Relaxed structures from a DFT study of these cases:
- the reaction Hf(NMe2)4 → Hf(NMe2)3* + NMe2* (Hf(NMe2)4 = tetrakis(dimethylamido)hafnium) at a full inhibitor layer of butanal (bound by butanal → C4H7O* + ½ H2; 4.0 per nm²), less one molecule per cell, on bare W(110)
- tetrakis(dimethylamido)hafnium adsorbed on a full inhibitor layer of butanal (bound by butanal → C4H7O* + ½ H2; 4.0 per nm²), less one molecule per cell, on bare W(110)
- the reaction [C4H7O]* + Hf(NMe2)4 → NMe2* + [C4H7O]Hf(NMe2)3* (Hf(NMe2)4 = tetrakis(dimethylamido)hafnium) at a full inhibitor layer of butanal (bound by butanal → C4H7O* + ½ H2; 4.0 per nm²), less one molecule per cell, on bare W(110)
- the reaction Hf(NMe2)4 → C8H23HfN4* + H* (by C-H scission; Hf(NMe2)4 = tetrakis(dimethylamido)hafnium) at a full inhibitor layer of butanal (bound by butanal → C4H7O* + ½ H2; 4.0 per nm²), less one molecule per cell, on bare W(110)
- the reaction [C4H7O]* + Hf(NMe2)4 → NMe2* + [C4H7O]Hf(NMe2)3* (Hf(NMe2)4 = tetrakis(dimethylamido)hafnium) at a full inhibitor layer of butanal (bound by butanal → C4H7O* + ½ H2; 4.0 per nm²) on bare W(110)
- the reaction Hf(NMe2)4 → C8H23HfN4* + H* (by C-H scission; Hf(NMe2)4 = tetrakis(dimethylamido)hafnium) at a full inhibitor layer of butanal (bound by butanal → C4H7O* + ½ H2; 4.0 per nm²) on bare W(110)
- tetrakis(dimethylamido)hafnium adsorbed on a full inhibitor layer of butanal (bound by butanal → C4H7O* + ½ H2; 4.0 per nm²) on bare W(110)
- the reaction Hf(NMe2)4 → Hf(NMe2)3* + NMe2* (Hf(NMe2)4 = tetrakis(dimethylamido)hafnium) at a full inhibitor layer of butanal (bound by butanal → C4H7O* + ½ H2; 4.0 per nm²) on bare W(110)

They can include metastable forms and reference structures, such as a clean host or a free molecule. Learned potentials proposed many of the starting structures, and made any amorphous part.

A slab (C28H59HfN4O5W84), relaxed in r2SCAN+rVV10 with the first 42 atoms held:
181
Lattice="12.9382 0 0 -5.9863 11.47 0 0 0 27.5" pbc="T T F"
W 3.862 0.273 6
W 11.586 0.819 6
W 6.373 1.365 6
W 1.159 1.912 6
W 8.883 2.458 6
W 3.669 3.004 6
W -1.545 3.55 6
W 6.179 4.096 6
W 0.965 4.643 6
W 8.69 5.189 6
W 3.476 5.735 6
W -1.738 6.281 6
W 5.986 6.827 6
W 0.772 7.374 6
W 8.497 7.92 6
W 3.283 8.466 6
W -1.931 9.012 6
W 5.793 9.558 6
W 0.579 10.104 6
W -4.635 10.651 6
W 3.09 11.197 6
W 0 0 8.235
W 7.724 0.546 8.235
W 2.51 1.092 8.235
W 10.235 1.639 8.235
W 5.021 2.185 8.235
W -0.193 2.731 8.235
W 7.531 3.277 8.235
W 2.317 3.823 8.235
W 10.042 4.37 8.235
W 4.828 4.916 8.235
W -0.386 5.462 8.235
W 7.338 6.008 8.235
W 2.124 6.554 8.235
W -3.09 7.101 8.235
W 4.635 7.647 8.235
W -0.579 8.193 8.235
W 7.145 8.739 8.235
W 1.931 9.285 8.235
W -3.283 9.832 8.235
W 4.441 10.378 8.235
W -0.772 10.924 8.235
W 6.375 1.35 10.413
W 8.701 5.183 10.419
W -1.956 9.013 10.448
W 3.082 11.204 10.45
W 3.864 0.267 10.482
W 11.604 0.823 10.483
W 1.17 1.906 10.469
W 8.878 2.464 10.475
W 3.66 3.013 10.498
W -1.543 3.556 10.453
W 6.184 4.081 10.489
W 0.957 4.648 10.473
W 3.484 5.721 10.484
W -1.751 6.292 10.487
W 5.967 6.814 10.493
W 0.757 7.383 10.456
W 8.493 7.904 10.483
W 3.273 8.465 10.472
W 5.798 9.54 10.477
W 0.566 10.109 10.482
W -4.649 10.648 10.49
W 10.252 1.643 12.556
W 5.029 2.151 12.636
W 7.543 3.255 12.581
W 2.287 3.836 12.644
W -0.381 5.446 12.562
W 7.322 5.958 12.612
W -3.084 7.13 12.631
W 1.941 9.273 12.573
W -3.307 9.822 12.619
W -0.784 10.903 12.591
W 2.52 1.077 12.693
W 4.595 7.641 12.661
W 7.091 8.735 12.713
W 4.408 10.4 12.712
W -5.985 11.465 12.651
W 7.704 0.526 12.78
W -0.183 2.716 12.793
W 10.026 4.361 12.766
W 4.821 4.901 12.803
W 2.117 6.586 12.756
W -0.607 8.182 12.804
C 9.545 0.425 14.434
O 3.525 4.159 14.364
O 5.931 8.068 14.353
C -1.155 4.263 14.454
C 1.207 8.046 14.473
H 10.049 1.433 14.617
C 3.874 1.738 14.567
C 6.377 5.674 14.635
C 6.854 7.054 14.604
O 8.19 0.517 14.704
H 2.733 1.723 14.652
C 4.368 3.095 14.66
O 10.422 4.418 14.697
H -0.604 5.232 14.67
O -0.153 8.193 14.719
H 1.762 9.006 14.705
H 5.282 5.694 14.845
C 1.91 6.842 14.945
H -2.693 7.422 14.911
C 4.359 10.757 14.902
C -0.467 3.066 14.965
H 12.261 0.284 15.052
H 7.049 3.709 15.271
H 1.186 6.119 15.329
H 7.601 7.351 15.333
H -1.679 11.216 15.271
H -1.205 2.388 15.396
H -3.936 9.517 15.377
H 3.747 10.022 15.428
H 5.587 0.924 15.548
H 5.058 3.331 15.465
H 1.439 3.929 15.509
H 8.209 4.983 15.504
C 4.502 0.786 15.575
C 7.143 4.76 15.589
C 5.659 11.035 15.633
H 3.657 7.88 15.655
H 6.233 10.107 15.68
C 0.685 3.259 15.933
H 3.71 6.141 15.859
C 3.05 7.01 15.93
C -2.715 7.234 16.03
H 1.184 2.292 16.062
H -1.828 6.634 16.243
H 9.333 6.619 16.223
H 0.477 10.285 16.161
C -3.869 9.281 16.461
H 8.122 8.783 16.73
N -2.714 8.468 16.751
C 11.448 0.121 17.044
H 2.903 0.881 17.047
C 3.986 1.018 16.992
H 10.85 1.036 17.032
C 6.696 4.912 17.042
H 2.003 10.086 17.04
H -3.827 10.226 17.004
C 0.966 10.447 17.123
H 5.634 4.681 17.164
H -0.199 4.788 17.21
H 7.013 0.061 17.298
H 4.208 2.034 17.329
C 0.236 3.787 17.294
H 6.844 5.941 17.383
C 2.554 7.123 17.371
H 12.406 0.347 17.522
H 1.814 7.92 17.479
H 4.45 0.321 17.693
H -0.518 3.132 17.739
H 7.266 4.252 17.699
H 2.07 6.192 17.677
H 4.935 10.862 17.666
H 1.08 3.848 17.986
H 3.379 7.316 18.064
N 0.248 9.771 18.175
Hf -1.48 8.741 18.379
H -3.164 6.337 18.728
H -2.053 4.982 18.925
N -1.184 6.892 19.196
C -2.308 5.98 19.309
H -4.148 8.375 19.469
H 1.897 9.43 19.47
C 0.904 9.904 19.463
H 0.261 5.41 19.619
N -2.652 9.851 19.619
H -4.759 10.013 19.722
H 1.034 10.959 19.748
H 0.815 7.074 19.816
C -0.044 6.413 19.948
H 4.587 0.014 20.026
H 2.861 0.401 20.019
C -3.948 9.318 19.988
H 0.312 9.43 20.26
C -2.386 11.101 20.292
H -2.639 5.858 20.352
H -0.263 6.347 21.025
H -4.023 9.123 21.068
H -2.424 10.992 21.386

A slab (C20H35O5W84), relaxed in r2SCAN+rVV10 with the first 42 atoms held:
144
Lattice="12.9382 0 0 -5.9863 11.47 0 0 0 25" pbc="T T F"
W 3.862 0.273 6
W 11.586 0.819 6
W 6.373 1.365 6
W 1.159 1.912 6
W 8.883 2.458 6
W 3.669 3.004 6
W -1.545 3.55 6
W 6.179 4.096 6
W 0.965 4.643 6
W 8.69 5.189 6
W 3.476 5.735 6
W -1.738 6.281 6
W 5.986 6.827 6
W 0.772 7.374 6
W 8.497 7.92 6
W 3.283 8.466 6
W -1.931 9.012 6
W 5.793 9.558 6
W 0.579 10.104 6
W -4.635 10.651 6
W 3.09 11.197 6
W 0 0 8.235
W 7.724 0.546 8.235
W 2.51 1.092 8.235
W 10.235 1.639 8.235
W 5.021 2.185 8.235
W -0.193 2.731 8.235
W 7.531 3.277 8.235
W 2.317 3.823 8.235
W 10.042 4.37 8.235
W 4.828 4.916 8.235
W -0.386 5.462 8.235
W 7.338 6.008 8.235
W 2.124 6.554 8.235
W -3.09 7.101 8.235
W 4.635 7.647 8.235
W -0.579 8.193 8.235
W 7.145 8.739 8.235
W 1.931 9.285 8.235
W -3.283 9.832 8.235
W 4.441 10.378 8.235
W -0.772 10.924 8.235
W 6.375 1.35 10.414
W 8.697 5.176 10.415
W -1.952 9.015 10.445
W 3.862 0.269 10.478
W 11.602 0.823 10.483
W 1.169 1.909 10.473
W 8.879 2.463 10.477
W 3.654 3.017 10.498
W -1.541 3.556 10.455
W 6.18 4.085 10.491
W 0.961 4.648 10.477
W 3.482 5.721 10.488
W -1.751 6.292 10.482
W 5.969 6.818 10.489
W 0.757 7.381 10.457
W 8.495 7.902 10.478
W 3.272 8.463 10.476
W 5.798 9.542 10.476
W 0.563 10.109 10.486
W -4.652 10.647 10.487
W 3.082 11.202 10.451
W 10.255 1.644 12.559
W 5.052 2.155 12.613
W 7.546 3.258 12.59
W -0.374 5.452 12.561
W 7.324 5.961 12.617
W -3.093 7.125 12.6
W 1.933 9.27 12.573
W -3.312 9.806 12.612
W -0.794 10.915 12.609
W 2.509 1.058 12.673
W 2.314 3.834 12.679
W 4.599 7.634 12.66
W 7.102 8.727 12.72
W 4.41 10.397 12.71
W 6.949 11.461 12.657
W 7.711 0.526 12.777
W -0.176 2.717 12.793
W 10.028 4.365 12.769
W 4.827 4.92 12.783
W 2.112 6.576 12.777
W -0.626 8.182 12.815
C 9.538 0.422 14.433
O 3.625 3.986 14.366
C -1.141 4.274 14.448
O 5.935 8.084 14.358
C 3.918 1.554 14.532
C 1.188 8.075 14.468
H 10.042 1.431 14.62
H 2.773 1.535 14.635
C 6.381 5.693 14.645
C 6.856 7.074 14.622
O 8.182 0.508 14.701
C 4.425 2.893 14.691
O 10.44 4.433 14.695
H -0.59 5.248 14.651
O -0.175 8.212 14.719
H 1.73 9.046 14.693
H 5.281 5.704 14.842
H -1.199 11.019 14.817
C 4.353 10.754 14.9
H 12.257 0.28 15.037
C -0.433 3.092 14.964
C 1.898 6.883 14.962
H 7.099 3.736 15.256
C 4.571 0.483 15.395
H -1.155 2.4 15.403
H 1.179 6.182 15.391
H 7.605 7.374 15.353
H 3.742 10.022 15.433
H 5.125 3.11 15.492
H 1.451 4.011 15.48
H 3.775 7.803 15.493
C 7.134 4.78 15.608
H 8.193 5.05 15.59
C 5.651 11.043 15.63
H 5.544 0.843 15.744
H 6.224 10.116 15.698
C 0.718 3.33 15.925
C 3.051 7.103 15.923
H 3.581 6.152 16.048
H 1.246 2.381 16.075
H -3.24 11.102 16.185
C 3.687 0.048 16.559
C 11.436 0.163 17.026
H 10.847 1.082 16.99
C 6.595 4.869 17.035
H 5.539 4.59 17.083
H -0.258 4.843 17.143
H 3.452 0.904 17.197
H 2.072 8.576 17.187
H -1.804 10.758 17.163
C 0.251 3.884 17.27
C 2.585 7.615 17.285
H 6.679 5.892 17.411
H 12.392 0.391 17.504
H 7.151 4.215 17.708
H 1.884 6.914 17.745
H 4.912 10.923 17.661
H -0.452 3.2 17.752
H 1.094 4.039 17.949
H 3.427 7.75 17.968

A slab (C20H35O5W84), relaxed in r2SCAN+rVV10 with the first 42 atoms held:
144
Lattice="12.9382 0 0 -5.9863 11.47 0 0 0 25" pbc="T T F"
W 3.862 0.273 6
W 11.586 0.819 6
W 6.373 1.365 6
W 1.159 1.912 6
W 8.883 2.458 6
W 3.669 3.004 6
W -1.545 3.55 6
W 6.179 4.096 6
W 0.965 4.643 6
W 8.69 5.189 6
W 3.476 5.735 6
W -1.738 6.281 6
W 5.986 6.827 6
W 0.772 7.374 6
W 8.497 7.92 6
W 3.283 8.466 6
W -1.931 9.012 6
W 5.793 9.558 6
W 0.579 10.104 6
W -4.635 10.651 6
W 3.09 11.197 6
W 0 0 8.235
W 7.724 0.546 8.235
W 2.51 1.092 8.235
W 10.235 1.639 8.235
W 5.021 2.185 8.235
W -0.193 2.731 8.235
W 7.531 3.277 8.235
W 2.317 3.823 8.235
W 10.042 4.37 8.235
W 4.828 4.916 8.235
W -0.386 5.462 8.235
W 7.338 6.008 8.235
W 2.124 6.554 8.235
W -3.09 7.101 8.235
W 4.635 7.647 8.235
W -0.579 8.193 8.235
W 7.145 8.739 8.235
W 1.931 9.285 8.235
W -3.283 9.832 8.235
W 4.441 10.378 8.235
W -0.772 10.924 8.235
W 6.37 1.346 10.42
W 8.696 5.178 10.414
W -1.951 9.021 10.445
W 3.862 0.275 10.478
W 11.606 0.824 10.484
W 1.172 1.907 10.471
W 8.879 2.462 10.475
W 3.663 3.017 10.499
W -1.542 3.556 10.453
W 6.186 4.084 10.488
W 0.961 4.646 10.473
W 3.486 5.724 10.488
W -1.752 6.29 10.48
W 5.968 6.815 10.499
W 0.76 7.381 10.454
W 8.495 7.902 10.479
W 3.276 8.466 10.471
W 5.801 9.541 10.478
W 0.569 10.107 10.478
W -4.647 10.651 10.494
W 3.085 11.203 10.45
W 10.252 1.647 12.556
W 5.023 2.161 12.645
W 7.543 3.257 12.577
W 2.286 3.832 12.641
W -0.385 5.45 12.558
W 7.319 5.963 12.623
W -3.099 7.132 12.595
W 1.933 9.274 12.566
W -3.309 9.816 12.61
W -0.775 10.903 12.609
W 2.535 1.081 12.698
W 4.6 7.652 12.663
W 7.102 8.736 12.728
W 4.412 10.401 12.715
W -5.98 11.467 12.652
W 7.71 0.531 12.772
W -0.179 2.72 12.801
W 10.02 4.368 12.764
W 4.825 4.891 12.829
W 2.12 6.591 12.752
W -0.622 8.167 12.794
C 9.519 0.428 14.432
O 3.48 4.229 14.379
C -1.161 4.28 14.446
O 5.938 8.102 14.362
C 1.179 8.059 14.45
H 10.025 1.433 14.62
C 3.959 1.812 14.61
C 4.376 3.209 14.649
C 6.871 7.1 14.618
O 8.163 0.521 14.701
H 2.827 1.735 14.702
O 10.418 4.445 14.692
H -0.605 5.249 14.654
C 6.396 5.716 14.662
O -0.183 8.169 14.704
H 1.704 9.044 14.673
H -0.36 10.819 14.673
H 5.302 5.741 14.882
C 1.925 6.888 14.939
C 4.329 10.757 14.904
C -0.471 3.088 14.968
H 12.224 0.288 15.091
H -2.071 10.462 15.213
H 7.116 3.768 15.3
H 7.621 7.407 15.346
H -1.209 2.409 15.398
H 5.066 3.482 15.443
H 1.229 6.156 15.355
H 3.706 10.028 15.426
H 1.417 3.979 15.52
H 3.768 7.865 15.489
C -1.147 10.988 15.456
C 7.171 4.82 15.625
H 8.231 5.079 15.563
C 4.654 0.993 15.704
H 6.183 10.126 15.749
C 5.607 11.05 15.668
H 5.645 1.433 15.86
C 3.058 7.148 15.914
C 0.664 3.313 15.952
H 1.171 2.355 16.119
H 3.611 6.214 16.056
H -0.692 10.481 16.311
H 4.098 1.133 16.641
H 10.751 1.08 17.006
C 11.345 0.164 17.059
H -0.313 4.849 17.139
C 6.691 4.95 17.07
H 5.64 4.667 17.174
H 2.026 8.606 17.154
C 0.175 3.882 17.283
C 2.558 7.657 17.265
H 6.785 5.983 17.414
H 12.284 0.397 17.568
H 7.279 4.317 17.736
H 1.865 6.943 17.718
H 4.806 10.92 17.675
H -0.552 3.214 17.751
H 1.004 4.024 17.982
H 3.385 7.816 17.961

A slab (C28H59HfN4O5W84), relaxed in r2SCAN+rVV10 with the first 42 atoms held:
181
Lattice="12.9382 0 0 -5.9863 11.47 0 0 0 27.5" pbc="T T F"
W 3.862 0.273 6
W 11.586 0.819 6
W 6.373 1.365 6
W 1.159 1.912 6
W 8.883 2.458 6
W 3.669 3.004 6
W -1.545 3.55 6
W 6.179 4.096 6
W 0.965 4.643 6
W 8.69 5.189 6
W 3.476 5.735 6
W -1.738 6.281 6
W 5.986 6.827 6
W 0.772 7.374 6
W 8.497 7.92 6
W 3.283 8.466 6
W -1.931 9.012 6
W 5.793 9.558 6
W 0.579 10.104 6
W -4.635 10.651 6
W 3.09 11.197 6
W 0 0 8.235
W 7.724 0.546 8.235
W 2.51 1.092 8.235
W 10.235 1.639 8.235
W 5.021 2.185 8.235
W -0.193 2.731 8.235
W 7.531 3.277 8.235
W 2.317 3.823 8.235
W 10.042 4.37 8.235
W 4.828 4.916 8.235
W -0.386 5.462 8.235
W 7.338 6.008 8.235
W 2.124 6.554 8.235
W -3.09 7.101 8.235
W 4.635 7.647 8.235
W -0.579 8.193 8.235
W 7.145 8.739 8.235
W 1.931 9.285 8.235
W -3.283 9.832 8.235
W 4.441 10.378 8.235
W -0.772 10.924 8.235
W 6.372 1.353 10.408
W -1.542 3.554 10.448
W 8.713 5.195 10.441
W 3.079 11.205 10.443
W 3.858 0.258 10.483
W 11.605 0.82 10.478
W 1.173 1.907 10.465
W 8.878 2.457 10.475
W 3.664 3.014 10.493
W 6.188 4.086 10.492
W 0.961 4.647 10.474
W 3.485 5.721 10.484
W -1.746 6.284 10.481
W 5.967 6.814 10.482
W 0.758 7.379 10.455
W 8.49 7.914 10.492
W 3.275 8.465 10.465
W -1.965 8.996 10.468
W 5.792 9.545 10.467
W 0.564 10.111 10.473
W -4.648 10.65 10.493
W 12.927 0.015 12.641
W 10.249 1.628 12.56
W 5.022 2.154 12.636
W 7.528 3.216 12.569
W 2.29 3.831 12.639
W -0.374 5.449 12.571
W 7.285 5.968 12.634
W 4.603 7.639 12.647
W 1.944 9.28 12.558
W -0.779 10.907 12.568
W 2.517 1.092 12.683
W 7.063 8.756 12.679
W -3.31 9.821 12.715
W 4.405 10.396 12.707
W 7.708 0.525 12.783
W -0.186 2.714 12.773
W 10.065 4.315 12.755
W 4.812 4.889 12.817
W 2.116 6.594 12.762
W -3.047 7.12 12.76
W -0.59 8.18 12.77
H 8.903 5.672 13.55
C 9.538 0.417 14.431
O 3.503 4.18 14.373
O 5.905 8.088 14.351
C -1.126 4.202 14.485
C 1.214 8.112 14.455
H -4.375 9.458 14.459
H 10.042 1.422 14.627
C 3.934 1.754 14.576
C 6.811 7.072 14.617
H -2.591 9.983 14.62
O 8.18 0.503 14.706
H 2.799 1.675 14.672
C 4.369 3.136 14.656
O 10.462 4.273 14.714
H -0.609 5.196 14.681
C 6.329 5.695 14.657
O -0.139 8.282 14.7
H 1.78 9.074 14.668
H 5.226 5.729 14.834
C 4.35 10.744 14.897
H 12.258 0.264 15.042
C -0.384 3.04 14.973
C 1.905 6.91 14.953
C -2.849 7.206 15.039
H -1.787 6.98 15.196
C -3.488 9.554 15.22
H 6.978 3.732 15.32
H 7.578 7.372 15.332
H -1.341 11.297 15.31
H -1.076 2.334 15.432
H 1.507 3.984 15.387
H 1.172 6.215 15.373
H 9.553 6.329 15.419
H 3.738 10.015 15.432
H 5.055 3.387 15.459
H 3.8 7.786 15.498
C 4.619 0.879 15.623
C 7.047 4.781 15.643
H 8.116 5.005 15.611
C 5.641 11.039 15.637
H 5.67 1.181 15.691
H 6.205 10.107 15.723
C 0.812 3.292 15.869
C 3.054 7.109 15.924
N -3.227 8.358 15.859
H -3.792 10.366 15.884
H 1.36 2.351 15.991
H 3.554 6.145 16.062
H 2.891 0.719 16.939
C 11.406 0.18 17.021
C 3.944 1.009 16.987
H 10.799 1.087 16.962
H -0.099 4.794 17.143
H 5.442 4.764 17.116
C 6.521 4.944 17.068
C 0.436 3.844 17.24
H 2.141 8.634 17.172
H 3.98 2.045 17.335
C 2.594 7.644 17.279
H -0.475 8.584 17.345
H 9.221 5.171 17.376
H 6.701 5.963 17.423
H 12.352 0.44 17.505
H 7.655 9.703 17.581
H 4.426 0.378 17.732
H 10.664 4.215 17.661
H 1.844 6.985 17.728
H 4.89 10.943 17.667
H -0.211 3.152 17.784
H 1.327 4.023 17.85
H 7.01 4.255 17.76
Hf -3.002 7.931 17.906
H 6.282 8.653 17.938
H -0.142 10.226 17.874
H 3.431 7.733 17.978
C 9.984 4.94 18.124
C -0.501 9.247 18.224
C 7.206 9.08 18.362
N -2.278 6.149 18.553
N 8.128 8.052 18.799
N -1.838 9.313 18.792
H 0.233 8.86 18.946
H 9.479 4.443 18.967
H 6.915 9.746 19.186
H -0.557 5.198 19.348
C -1.344 5.908 19.632
H 6.63 6.789 19.598
H -1.619 11.163 19.796
H -0.863 6.84 19.937
C 7.584 7.26 19.88
C -1.916 10.121 19.983
H 8.282 6.47 20.162
H -2.938 10.124 20.367
H -1.853 5.488 20.514
H 7.388 7.877 20.769
H -1.255 9.737 20.774

A slab (C28H59HfN4O5W84), relaxed in r2SCAN+rVV10 with the first 42 atoms held:
181
Lattice="12.9382 0 0 -5.9863 11.47 0 0 0 27.5" pbc="T T F"
W 3.862 0.273 6
W 11.586 0.819 6
W 6.373 1.365 6
W 1.159 1.912 6
W 8.883 2.458 6
W 3.669 3.004 6
W -1.545 3.55 6
W 6.179 4.096 6
W 0.965 4.643 6
W 8.69 5.189 6
W 3.476 5.735 6
W -1.738 6.281 6
W 5.986 6.827 6
W 0.772 7.374 6
W 8.497 7.92 6
W 3.283 8.466 6
W -1.931 9.012 6
W 5.793 9.558 6
W 0.579 10.104 6
W -4.635 10.651 6
W 3.09 11.197 6
W 0 0 8.235
W 7.724 0.546 8.235
W 2.51 1.092 8.235
W 10.235 1.639 8.235
W 5.021 2.185 8.235
W -0.193 2.731 8.235
W 7.531 3.277 8.235
W 2.317 3.823 8.235
W 10.042 4.37 8.235
W 4.828 4.916 8.235
W -0.386 5.462 8.235
W 7.338 6.008 8.235
W 2.124 6.554 8.235
W -3.09 7.101 8.235
W 4.635 7.647 8.235
W -0.579 8.193 8.235
W 7.145 8.739 8.235
W 1.931 9.285 8.235
W -3.283 9.832 8.235
W 4.441 10.378 8.235
W -0.772 10.924 8.235
W 6.373 1.347 10.405
W -1.54 3.557 10.447
W 8.711 5.193 10.442
W 3.078 11.2 10.45
W 3.866 0.263 10.477
W 11.602 0.822 10.472
W 1.176 1.909 10.463
W 8.877 2.459 10.471
W 3.667 3.017 10.488
W 6.192 4.092 10.491
W 0.964 4.653 10.473
W 3.484 5.727 10.489
W -1.743 6.287 10.493
W 5.969 6.816 10.493
W 0.751 7.387 10.48
W 8.483 7.912 10.473
W 3.265 8.465 10.476
W -1.959 9 10.462
W 5.792 9.542 10.47
W 0.564 10.105 10.488
W -4.654 10.653 10.484
W -0.007 0.011 12.634
W 10.254 1.638 12.555
W 5.04 2.169 12.62
W 7.547 3.224 12.561
W 2.299 3.832 12.634
W -0.346 5.431 12.573
W 4.599 7.643 12.644
W 1.926 9.269 12.588
W -3.329 9.857 12.632
W -0.777 10.897 12.584
W 2.533 1.098 12.677
W 7.294 6.003 12.656
W -3.068 7.144 12.679
W 7.071 8.748 12.694
W 4.407 10.403 12.703
W 7.707 0.53 12.777
W -0.19 2.71 12.763
W 10.08 4.322 12.775
W 4.809 4.899 12.81
W 2.11 6.602 12.784
W -0.618 8.192 12.874
H 8.332 4.613 13.589
C 9.555 0.426 14.425
O 3.52 4.178 14.368
O 5.886 8.151 14.359
C -1.077 4.208 14.492
H -3.538 6.806 14.516
H 10.058 1.435 14.609
C 3.947 1.761 14.552
C 4.394 3.139 14.648
C 6.787 7.139 14.641
C 1.274 8.075 14.559
H -3.049 10.208 14.639
O 8.199 0.518 14.699
H 2.816 1.686 14.672
O 10.513 4.355 14.718
H -0.496 5.168 14.682
C 6.319 5.759 14.681
H 1.862 9.021 14.742
H 5.217 5.772 14.84
C -2.533 7.404 14.779
O -0.069 8.247 14.859
C 4.372 10.761 14.894
C -0.41 2.998 14.97
C 1.967 6.857 14.993
H 12.278 0.275 15.067
H -4.543 9.246 15.055
H -1.884 6.626 15.186
H -1.367 11.276 15.201
H -1.152 2.336 15.414
H 1.558 3.764 15.405
H 7.019 3.846 15.446
H 1.241 6.134 15.378
H 7.514 7.429 15.402
C -3.538 9.509 15.401
H 3.761 10.016 15.409
C 4.66 0.853 15.544
H 5.722 1.115 15.546
H 5.078 3.387 15.454
C 5.658 11.04 15.646
C 7.042 4.907 15.726
H 8.105 5.171 15.715
H 3.772 7.822 15.665
N -2.706 8.399 15.709
H 6.221 10.107 15.716
H 3.757 6.076 15.842
H 1.275 2.114 15.911
C 0.812 3.105 15.857
C 3.142 6.971 15.944
H 0.736 10.436 15.991
H -3.642 10.167 16.268
C 11.423 0.14 17.047
H 3.035 0.696 16.985
C 4.093 0.969 16.954
H 10.829 1.057 17.018
H 2.135 10.133 17.029
C 1.073 10.425 17.027
C 6.482 5.105 17.132
H -2.991 5.875 17.07
H 0.095 4.619 17.223
H 5.43 4.809 17.191
H 4.177 1.997 17.318
C 0.498 3.604 17.261
Hf -1.311 8.36 17.31
H 6.54 6.156 17.429
C 2.704 7.078 17.402
H 1.033 11.459 17.402
H 12.372 0.367 17.542
H 2.01 7.907 17.542
H 4.627 0.314 17.642
H 2.186 6.164 17.708
H 4.897 10.888 17.666
H -0.236 2.963 17.756
H -2.101 4.562 17.822
N 0.273 9.527 17.826
H 1.4 3.623 17.881
H 7.04 4.516 17.863
H 8.813 7.809 17.916
C -2.402 5.609 17.952
N -1.244 6.478 18.095
H 3.562 7.218 18.067
H -4.794 9.368 18.416
C -4.011 8.623 18.635
N -2.687 9.215 18.562
H 9.876 5.66 18.832
C 0.7 9.536 19.213
H -0.24 5.095 19.34
C -0.509 6.158 19.305
H 1.726 9.155 19.328
H -3.321 11.073 19.342
H 0.42 6.728 19.361
C -2.579 10.282 19.531
H -1.593 10.74 19.506
H -4.224 8.219 19.636
H 0.685 10.556 19.627
H 0.042 8.924 19.837
H -1.103 6.372 20.209
H -2.759 9.916 20.554
